Relaxed crystal structures

Zn2PN3 (Cmc21), relaxed in HSE06:
{"group": "Cmc2_1", "cell": {"a": 9.355, "b": 5.46, "c": 4.923}, "sites": [["Zn", "8b", 0.1649, 0.1594, 0], ["P", "4a", 0, 0.3405, 0.4878], ["N", "4a", 0, 0.3826, 0.8335], ["N", "8b", 0.1439, 0.1965, 0.4059]]}

LiZnBO3 (Cc), relaxed in HSE06:
{"group": "Cc", "cell": {"a": 8.776, "b": 5.053, "c": 6.118, "beta": 118.42}, "sites": [["Li", "4a", 0, 0.0867, 0], ["Zn", "4a", 0.1629, 0.4123, 0.4925], ["B", "4a", 0.3553, 0.0904, 0.0773], ["O", "4a", 0.006, 0.4526, 0.1174], ["O", "4a", 0.2121, 0.0434, 0.5416], ["O", "4a", 0.3638, 0.362, 0.0945]]}

SmZnPO (R-3m), relaxed in HSE06:
{"group": "R-3m", "cell": {"a": 3.946, "c": 30.79}, "sites": [["Sm", "6c", 0, 0, 0.1195], ["Zn", "6c", 0, 0, 0.3037], ["P", "6c", 0, 0, 0.3867], ["O", "6c", 0, 0, 0.1947]]}

CaZnOS (P63mc), relaxed in HSE06:
{"group": "P6_3mc", "cell": {"a": 3.76, "c": 11.416}, "sites": [["Ca", "2b", "1/3", "2/3", 0], ["Zn", "2a", 0, 0, 0.228], ["O", "2a", 0, 0, 0.0614], ["S", "2b", "1/3", "2/3", 0.3108]]}

PrZnSbO (P4/nmm), relaxed in HSE06:
{"group": "P4/nmm", "origin": 2, "cell": {"a": 4.201, "c": 9.622}, "sites": [["Pr", "2c", 0.25, 0.25, 0.3826], ["Zn", "2a", 0.75, 0.25, 0], ["Sb", "2c", 0.25, 0.25, 0.8197], ["O", "2b", 0.75, 0.25, 0.5]]}

CsLaZnTe3 (Cmcm), relaxed in HSE06:
{"group": "Cmcm", "cell": {"a": 4.58, "b": 17.183, "c": 12.23}, "sites": [["Cs", "4c", 0, 0.2543, 0.25], ["La", "4a", 0, 0, 0], ["Zn", "4c", 0, 0.5358, 0.25], ["Te", "4c", 0, 0.9406, 0.25], ["Te", "8f", 0, 0.3785, 0.5696]]}
